Relaxed structures from a DFT study of these cases:
- solid Hf(C6H10NO)2(NEt2)2 (C6H10NO has SMILES CN=C(C)C=C(C)[O-]); molecular crystal, 2 formula units per primitive cell, hypothetical packing copied from the Zr analogue
- gaseous Hf(C6H10NO)2(NEt2)2 (C6H10NO has SMILES CN=C(C)C=C(C)[O-]); 2 formula units per primitive cell, hypothetical packing copied from the Zr analogue

They can include metastable forms, forms that only their symmetry keeps from distorting, and reference structures, such as a clean host or a free molecule. Many lattices were held, and may come from another functional.

The crystal (HfC20H40N4O2), relaxed in rev-vdW-DF2 with the lattice free:
{"group": "C2/c", "cell": {"a": 9.447, "b": 15.269, "c": 16.714, "beta": 93.11}, "sites": [["C", "8f", 0.0037, 0.2132, 0.4487], ["C", "8f", 0.0408, 0.4697, 0.8789], ["C", "8f", 0.1076, 0.4745, 0.6075], ["C", "8f", 0.1121, 0.2735, 0.4112], ["C", "8f", 0.1231, 0.3978, 0.9223], ["C", "8f", 0.15, 0.0437, 0.8917], ["C", "8f", 0.1679, 0.2859, 0.7173], ["C", "8f", 0.1734, 0.1983, 0.2899], ["C", "8f", 0.1983, 0.4585, 0.1313], ["C", "8f", 0.24, 0.0204, 0.6672], ["H", "8f", 0.0102, 0.146, 0.425], ["H", "8f", 0.0219, 0.2097, 0.5145], ["H", "8f", 0.0546, 0.3585, 0.9592], ["H", "8f", 0.0787, 0.0373, 0.8374], ["H", "8f", 0.0968, 0.3411, 0.4329], ["H", "8f", 0.1048, 0.2375, 0.0653], ["H", "8f", 0.1149, 0.3455, 0.7378], ["H", "8f", 0.1156, 0.2675, 0.6591], ["H", "8f", 0.1239, 0.1847, 0.2297], ["H", "8f", 0.1256, 0.009, 0.4337], ["H", "8f", 0.1268, 0.1077, 0.9186], ["H", "8f", 0.1504, 0.4229, 0.5706], ["H", "8f", 0.1507, 0.2326, 0.7602], ["H", "8f", 0.1584, 0.1384, 0.3262], ["H", "8f", 0.173, 0.3542, 0.8793], ["H", "8f", 0.1913, 0.0272, 0.6058], ["H", "8f", 0.2006, 0.0742, 0.7034], ["H", "8f", 0.203, 0.0424, 0.1919], ["H", "8f", 0.2094, 0.4249, 0.9617], ["H", "8f", 0.2206, 0.254, 0.4334], ["Hf", "4e", 0, 0.3658, 0.25], ["N", "8f", 0.1006, 0.273, 0.3239], ["N", "8f", 0.105, 0.4747, 0.3324], ["O", "8f", 0.1601, 0.3917, 0.1745]]}

A free molecule (20 C, 40 H, 1 Hf, 4 N and 2 O atoms), relaxed in rev-vdW-DF2:
67
pbc="F F F"
H 2.471 3.259 -1.713
H 3.631 -2.452 0.678
H 0.061 2.123 -3.916
H 1.029 3.584 -3.531
H -0.695 3.47 -3.053
H 1.861 -1.869 3.59
H 2.988 -3.053 2.85
H 1.232 -3.399 2.962
H 4.043 2.149 1.171
H 3.048 3.566 1.531
H 3.888 3.46 -0.035
H 3.849 -1.107 -2.51
H 3.183 -2.743 -2.588
H 4.43 -2.361 -1.376
H 2.762 0.696 2.395
H 1.015 0.571 2.745
H 1.812 2.161 2.773
H 1.918 -0.078 -3.189
H 0.18 -0.413 -2.947
H 1.298 -1.75 -3.301
H -1.086 -0.715 3.558
H -2.743 -0.626 4.22
H -1.746 0.846 4.118
H -2.66 2.849 -0.323
H -2.868 4.093 0.948
H -3.793 2.573 1.025
H -2.324 0.265 -2.98
H -4.027 -0.268 -3.072
H -2.713 -1.435 -3.362
H -1.601 -3.412 1.045
H -3.141 -3.489 0.15
H -1.889 -4.721 -0.142
H -2.737 -0.808 1.706
H -3.503 0.691 2.259
H -0.723 2.819 1.233
H -1.793 2.603 2.626
H -3.253 0.017 -0.69
H -3.752 -1.649 -1.029
H -0.347 -2.96 -1.052
H -1.828 -3.081 -2.012
O -0.301 1.471 -1.357
O 0.537 -1.44 1.317
C 1.796 2.566 -1.209
C 2.677 -1.975 0.451
C 0.606 2.277 -1.848
C 1.727 -1.969 1.453
C 2.144 2.188 0.129
C 2.466 -1.579 -0.911
N 1.44 1.332 0.84
N 1.376 -0.96 -1.318
N -1.596 0.914 1.351
N -1.662 -1.344 -0.798
C 0.246 2.908 -3.164
C 1.985 -2.613 2.786
C 3.35 2.879 0.723
C 3.547 -1.967 -1.893
C 1.781 1.186 2.257
C 1.191 -0.793 -2.761
C -1.996 -0.097 3.606
C -2.818 3.008 0.755
C -3.013 -0.565 -2.757
C -2.054 -3.652 0.071
C -2.529 0.163 2.191
C -1.677 2.359 1.548
C -2.975 -0.89 -1.258
C -1.435 -2.77 -1.021
Hf -0.294 -0.039 0.05
